Relaxed structures: InAs0.125P0.875/Zn0.3125Mg0.6875Se on InP(110)

Each layer is strained to the substrate's lattice, and an alloy is one quasirandom cell.

A superlattice of the two layers (As4In32Mg22P28Se32Zn10), relaxed in r2SCAN:
128
Lattice="8.3226 0 0 0 11.77 0 0 0 33.1958" pbc="T T T"
P 2.081 4.374 0.943
P 6.236 4.393 1.012
P 2.097 10.277 1.013
P 6.228 10.295 0.996
In 4.16 5.823 1.139
In 0.007 11.685 1.073
In 8.321 5.805 1.179
In 4.157 11.731 1.16
As 8.31 1.498 3.138
In 2.123 2.978 3.066
In 6.2 3.033 3.148
P 4.165 7.398 3.138
In 2.082 8.878 3.132
In 6.241 8.891 3.106
P 4.174 1.498 3.173
P 8.319 7.404 3.152
As 2.086 4.449 5.229
P 6.235 10.307 5.24
In 4.163 0.028 5.262
P 6.238 4.454 5.265
In 4.201 5.97 5.255
In 8.284 5.963 5.257
P 2.091 10.31 5.251
In 0.001 11.765 5.28
In 6.243 2.974 7.347
In 2.089 8.857 7.344
In 6.239 8.866 7.341
P 4.172 1.484 7.358
P 8.316 1.483 7.351
In 2.084 2.938 7.367
P 4.169 7.399 7.354
P 8.32 7.4 7.357
In 4.169 0.025 9.449
P 2.09 4.455 9.418
P 6.239 4.454 9.429
In 0.002 5.919 9.437
In 4.166 5.93 9.435
P 2.093 10.312 9.438
P 6.236 10.315 9.429
In -0.001 11.761 9.415
P 4.173 1.495 11.534
In 2.124 2.989 11.492
In 6.206 3.021 11.532
P 4.171 7.379 11.538
P 8.319 7.379 11.53
In 2.083 8.85 11.532
In 6.246 8.86 11.515
As 8.319 1.491 11.554
In 4.163 0.043 13.637
P 2.093 10.33 13.615
P 6.236 10.335 13.599
In 0.005 0.004 13.71
As 2.09 4.45 13.658
P 6.237 4.441 13.653
In 4.207 5.982 13.68
In 8.281 5.968 13.658
In 6.243 2.85 15.645
In 2.089 8.798 15.633
In 6.239 8.826 15.629
In 2.083 2.816 15.69
P 4.17 1.391 15.799
P 8.318 1.396 15.845
P 4.175 7.387 15.783
P 8.315 7.393 15.752
Zn 0.014 0.018 17.74
Zn 4.15 0.016 17.694
Se 6.247 4.416 17.813
Mg 0.015 5.916 17.761
Mg 4.148 5.916 17.798
Se 2.08 10.35 17.831
Se 6.243 10.4 17.786
Se 2.079 4.391 17.852
Se 4.162 1.377 19.767
Mg 6.251 2.833 19.831
Se 0.055 7.401 19.847
Zn 2.058 8.855 19.817
Mg 6.254 8.857 19.842
Se 0.002 1.334 19.851
Mg 2.075 2.826 19.883
Se 4.097 7.433 19.87
Se 2.022 10.285 21.831
Se 6.237 4.374 21.872
Mg 0.021 5.844 21.896
Mg 4.134 5.854 21.905
Se 6.297 10.363 21.903
Zn 0.027 11.734 21.893
Mg 4.135 11.734 21.886
Se 2.08 4.306 21.973
Se 0.06 1.384 23.943
Mg 6.246 2.863 23.95
Se 4.163 7.383 23.949
Se 8.317 7.358 23.95
Mg 2.065 8.843 23.948
Se 4.092 1.434 23.995
Zn 2.061 2.851 23.979
Mg 6.255 8.86 23.956
Se 2.071 4.33 25.957
Se 6.241 4.4 25.994
Mg 0.017 5.858 26.001
Mg 4.134 5.866 25.999
Se 2.081 10.338 26.041
Se 6.237 10.413 25.986
Zn 0.024 11.739 25.988
Zn 4.134 11.755 25.997
Se 8.321 1.347 28.03
Se 4.163 1.395 28.002
Mg 2.072 2.841 28.036
Mg 6.251 2.856 28.022
Se 0.052 7.407 28.047
Se 4.097 7.429 28.048
Zn 2.059 8.858 28.029
Mg 6.25 8.875 28.039
Se 2.023 10.272 30.049
Se 2.078 4.31 30.135
Se 6.242 4.388 30.064
Mg 0.026 5.836 30.084
Mg 4.132 5.835 30.069
Se 6.297 10.352 30.128
Zn 0.029 11.725 30.063
Mg 4.134 11.733 30.107
Se 0.074 1.456 32.059
Se 4.161 7.346 32.133
Se 4.087 1.513 32.167
Mg 6.254 2.925 32.17
Zn 2.061 2.985 32.249
Se 0 7.322 32.17
Mg 2.07 8.83 32.173
Mg 6.253 8.83 32.181
